Relaxed surfaces of Ir3B3Ru2 (P63/mmc)

Miller indices refer to the conventional cell with roughly a = 2.8 Å, c = 26.1 Å. A slab's termination, or an adsorbate's site, needn't be the most stable one. Unless it was free, the lattice is the bulk crystal's, which may come from another functional.

A (10-10) slab (18 B, 18 Ir and 12 Ru atoms), relaxed in r2SCAN:
48
Lattice="2.8286 0 0 0 26.0199 0 0 0 20.9524" pbc="T T F"
Ir 0 15.159 7.407
Ru 0 18.087 7.356
Ru 0 20.943 7.356
Ir 0 23.871 7.406
B 1.414 16.611 7.935
B 1.414 22.419 7.935
B 1.414 3.592 8.024
B 1.414 6.505 8.046
B 1.414 9.418 8.024
B 1.414 19.515 8.043
Ir 1.414 0.003 8.224
Ir 1.414 13.006 8.224
Ir 0 2.285 8.705
Ru 0 5.095 8.695
Ru 0 7.915 8.695
Ir 0 10.725 8.705
Ir 1.414 15.277 9.72
Ir 1.414 23.753 9.72
Ru 1.414 18.086 9.752
Ru 1.414 20.944 9.751
B 0 3.603 10.388
B 0 6.505 10.382
B 0 9.407 10.388
Ir 0 0 10.476
Ir 0 13.01 10.476
B 0 16.613 10.565
B 0 19.515 10.57
B 0 22.417 10.565
Ir 1.414 2.267 11.232
Ru 1.414 5.076 11.201
Ru 1.414 7.934 11.201
Ir 1.414 10.743 11.232
Ir 0 15.295 12.247
Ir 0 23.735 12.247
Ru 0 18.105 12.257
Ru 0 20.925 12.257
Ir 1.414 13.014 12.729
Ir 1.414 26.017 12.729
B 1.414 6.505 12.909
B 1.414 16.602 12.928
B 1.414 19.515 12.906
B 1.414 22.428 12.928
B 1.414 3.601 13.018
B 1.414 9.409 13.018
Ir 0 2.149 13.546
Ir 0 10.861 13.546
Ru 0 5.077 13.596
Ru 0 7.933 13.596

A (10-10) slab with N added as an adsorbate (36 B, 36 Ir, 1 N and 24 Ru atoms, net moment 0.5 μB), relaxed in r2SCAN with the first 56 atoms held:
97
Lattice="5.6572 0 0 0 26.0199 0 0 0 20.9524" pbc="T T F"
Ru 0 18.087 6.108
Ru 2.829 18.087 6.108
Ru 0 20.943 6.108
Ru 2.829 20.943 6.108
Ir 0 15.16 6.157
Ir 2.829 15.16 6.157
Ir 0 23.87 6.157
Ir 2.829 23.87 6.157
B 1.414 16.611 6.686
B 4.243 16.611 6.686
B 1.414 22.419 6.686
B 4.243 22.419 6.686
B 1.414 3.592 6.773
B 4.243 3.592 6.773
B 1.414 6.505 6.795
B 4.243 6.505 6.795
B 1.414 9.418 6.774
B 4.243 9.418 6.774
B 1.414 19.515 6.795
B 4.243 19.515 6.795
Ir 1.414 0.003 6.974
Ir 4.243 0.003 6.974
Ir 1.414 13.007 6.974
Ir 4.243 13.007 6.974
Ru 0 5.095 7.444
Ru 2.829 5.095 7.444
Ru 0 7.915 7.444
Ru 2.829 7.915 7.444
Ir 0 2.285 7.454
Ir 2.829 2.285 7.454
Ir 0 10.725 7.454
Ir 2.829 10.725 7.454
Ir 1.414 15.277 8.471
Ir 4.243 15.277 8.471
Ru 1.414 18.086 8.503
Ru 4.243 18.086 8.503
Ru 1.414 20.944 8.503
Ru 4.243 20.944 8.503
Ir 1.414 23.753 8.471
Ir 4.243 23.753 8.471
B 0 3.603 9.137
B 2.829 3.603 9.137
B 0 6.505 9.131
B 2.829 6.505 9.131
B 0 9.407 9.137
B 2.829 9.407 9.137
Ir 0 0 9.226
Ir 2.829 0 9.226
Ir 0 13.01 9.226
Ir 2.829 13.01 9.226
B 0 16.613 9.316
B 2.829 16.613 9.316
B 0 19.515 9.322
B 2.829 19.515 9.322
B 0 22.417 9.316
B 2.829 22.417 9.316
Ir 1.414 2.268 9.983
Ir 4.243 2.267 9.981
Ru 1.414 5.078 9.952
Ru 4.243 5.078 9.952
Ru 1.414 7.939 9.951
Ru 4.243 7.938 9.952
Ir 1.414 10.755 9.979
Ir 4.243 10.754 9.98
Ru 2.834 18.102 10.918
Ru 5.652 18.102 10.918
Ru 0.03 20.892 11.038
Ru 2.798 20.891 11.038
Ir 0.002 23.725 10.991
Ir 2.826 23.725 10.991
Ir 0.05 15.339 11.059
Ir 2.779 15.339 11.06
Ir 1.415 13.044 11.461
Ir 4.243 13.071 11.468
Ir 1.414 26.015 11.477
Ir 4.243 26.01 11.477
B 4.243 16.611 11.63
B 4.243 19.506 11.574
B 4.243 22.355 11.59
B 1.414 6.513 11.66
B 4.243 6.512 11.662
B 1.414 22.431 11.694
B 1.414 3.603 11.772
B 4.243 3.604 11.77
B 1.414 9.434 11.778
B 4.243 9.428 11.773
B 1.415 19.371 12.026
B 1.415 16.681 12.051
Ir 0 2.15 12.29
Ir 2.829 2.15 12.29
Ru 0 5.081 12.342
Ru 2.828 5.081 12.342
Ru 0.001 7.947 12.338
Ru 2.828 7.947 12.338
Ir 2.835 10.882 12.286
Ir 5.651 10.882 12.285
N 1.414 18.03 12.563

A (10-10) slab with O added as an adsorbate (36 B, 36 Ir, 1 O and 24 Ru atoms, net moment 0.4 μB), relaxed in r2SCAN with the first 56 atoms held:
97
Lattice="5.6572 0 0 0 26.0199 0 0 0 20.9524" pbc="T T F"
Ru 0 18.087 6.108
Ru 2.829 18.087 6.108
Ru 0 20.943 6.108
Ru 2.829 20.943 6.108
Ir 0 15.16 6.157
Ir 2.829 15.16 6.157
Ir 0 23.87 6.157
Ir 2.829 23.87 6.157
B 1.414 16.611 6.686
B 4.243 16.611 6.686
B 1.414 22.419 6.686
B 4.243 22.419 6.686
B 1.414 3.592 6.773
B 4.243 3.592 6.773
B 1.414 6.505 6.795
B 4.243 6.505 6.795
B 1.414 9.418 6.774
B 4.243 9.418 6.774
B 1.414 19.515 6.795
B 4.243 19.515 6.795
Ir 1.414 0.003 6.974
Ir 4.243 0.003 6.974
Ir 1.414 13.007 6.974
Ir 4.243 13.007 6.974
Ru 0 5.095 7.444
Ru 2.829 5.095 7.444
Ru 0 7.915 7.444
Ru 2.829 7.915 7.444
Ir 0 2.285 7.454
Ir 2.829 2.285 7.454
Ir 0 10.725 7.454
Ir 2.829 10.725 7.454
Ir 1.414 15.277 8.471
Ir 4.243 15.277 8.471
Ru 1.414 18.086 8.503
Ru 4.243 18.086 8.503
Ru 1.414 20.944 8.503
Ru 4.243 20.944 8.503
Ir 1.414 23.753 8.471
Ir 4.243 23.753 8.471
B 0 3.603 9.137
B 2.829 3.603 9.137
B 0 6.505 9.131
B 2.829 6.505 9.131
B 0 9.407 9.137
B 2.829 9.407 9.137
Ir 0 0 9.226
Ir 2.829 0 9.226
Ir 0 13.01 9.226
Ir 2.829 13.01 9.226
B 0 16.613 9.316
B 2.829 16.613 9.316
B 0 19.515 9.322
B 2.829 19.515 9.322
B 0 22.417 9.316
B 2.829 22.417 9.316
Ir 1.414 2.259 9.984
Ir 4.243 2.264 9.982
Ru 1.414 5.072 9.95
Ru 4.243 5.075 9.951
Ru 1.414 7.931 9.95
Ru 4.243 7.932 9.95
Ir 1.414 10.741 9.982
Ir 4.243 10.741 9.983
Ir 2.831 15.274 10.989
Ir 5.655 15.274 10.989
Ru 2.835 18.068 10.997
Ru 5.651 18.068 10.997
Ru 0.007 20.936 10.984
Ru 2.822 20.936 10.984
Ir 0.024 23.753 10.98
Ir 2.805 23.753 10.981
Ir 1.415 -0.002 11.477
Ir 1.414 13.002 11.484
Ir 4.243 13.001 11.483
B 1.414 19.468 11.465
B 4.243 19.544 11.508
Ir 4.243 26.005 11.479
B 4.243 22.488 11.624
B 1.414 6.501 11.658
B 4.243 6.502 11.66
B 1.414 16.564 11.682
B 4.243 16.557 11.712
B 1.414 3.593 11.771
B 4.243 3.6 11.766
B 1.414 9.403 11.766
B 4.243 9.403 11.768
B 1.414 22.706 12.169
Ir 2.835 2.147 12.296
Ir 5.651 2.147 12.296
Ru 0.001 5.073 12.343
Ru 2.828 5.073 12.343
Ru 0 7.929 12.343
Ru 2.828 7.929 12.343
Ir 0 10.852 12.296
Ir 2.828 10.852 12.296
O 1.416 21.638 12.898

A (10-10) slab (36 B, 36 Ir and 24 Ru atoms), relaxed in r2SCAN with the first 56 atoms held:
96
Lattice="5.6572 0 0 0 26.0199 0 0 0 20.9524" pbc="T T F"
Ru 0 18.087 6.108
Ru 2.829 18.087 6.108
Ru 0 20.943 6.108
Ru 2.829 20.943 6.108
Ir 0 15.16 6.157
Ir 2.829 15.16 6.157
Ir 0 23.87 6.157
Ir 2.829 23.87 6.157
B 1.414 16.611 6.686
B 4.243 16.611 6.686
B 1.414 22.419 6.686
B 4.243 22.419 6.686
B 1.414 3.592 6.773
B 4.243 3.592 6.773
B 1.414 6.505 6.795
B 4.243 6.505 6.795
B 1.414 9.418 6.774
B 4.243 9.418 6.774
B 1.414 19.515 6.795
B 4.243 19.515 6.795
Ir 1.414 0.003 6.974
Ir 4.243 0.003 6.974
Ir 1.414 13.007 6.974
Ir 4.243 13.007 6.974
Ru 0 5.095 7.444
Ru 2.829 5.095 7.444
Ru 0 7.915 7.444
Ru 2.829 7.915 7.444
Ir 0 2.285 7.454
Ir 2.829 2.285 7.454
Ir 0 10.725 7.454
Ir 2.829 10.725 7.454
Ir 1.414 15.277 8.471
Ir 4.243 15.277 8.471
Ru 1.414 18.086 8.503
Ru 4.243 18.086 8.503
Ru 1.414 20.944 8.503
Ru 4.243 20.944 8.503
Ir 1.414 23.753 8.471
Ir 4.243 23.753 8.471
B 0 3.603 9.137
B 2.829 3.603 9.137
B 0 6.505 9.131
B 2.829 6.505 9.131
B 0 9.407 9.137
B 2.829 9.407 9.137
Ir 0 0 9.226
Ir 2.829 0 9.226
Ir 0 13.01 9.226
Ir 2.829 13.01 9.226
B 0 16.613 9.316
B 2.829 16.613 9.316
B 0 19.515 9.322
B 2.829 19.515 9.322
B 0 22.417 9.316
B 2.829 22.417 9.316
Ir 1.414 2.266 9.981
Ir 4.243 2.267 9.981
Ru 1.414 5.076 9.95
Ru 4.243 5.076 9.95
Ru 1.414 7.934 9.951
Ru 4.243 7.934 9.95
Ir 1.414 10.743 9.981
Ir 4.243 10.743 9.981
Ir 0 15.297 10.996
Ir 2.829 15.297 10.996
Ru 0 18.106 11.006
Ru 2.829 18.106 11.006
Ru 0 20.925 11.005
Ru 2.828 20.925 11.005
Ir 0 23.733 10.995
Ir 2.829 23.733 10.995
Ir 1.414 13.014 11.48
Ir 4.243 13.014 11.48
Ir 1.415 26.016 11.48
Ir 4.242 26.015 11.481
B 1.414 6.504 11.659
B 4.243 6.505 11.659
B 1.414 16.601 11.677
B 4.243 16.602 11.677
B 1.414 19.515 11.658
B 4.243 19.516 11.657
B 1.414 22.429 11.678
B 4.243 22.427 11.677
B 1.414 3.599 11.766
B 4.243 3.598 11.768
B 1.414 9.41 11.767
B 4.243 9.41 11.767
Ir 0 2.148 12.294
Ir 2.829 2.148 12.294
Ru 0 5.075 12.342
Ru 2.829 5.075 12.342
Ru 0 7.934 12.342
Ru 2.829 7.934 12.342
Ir 0 10.861 12.293
Ir 2.829 10.861 12.293
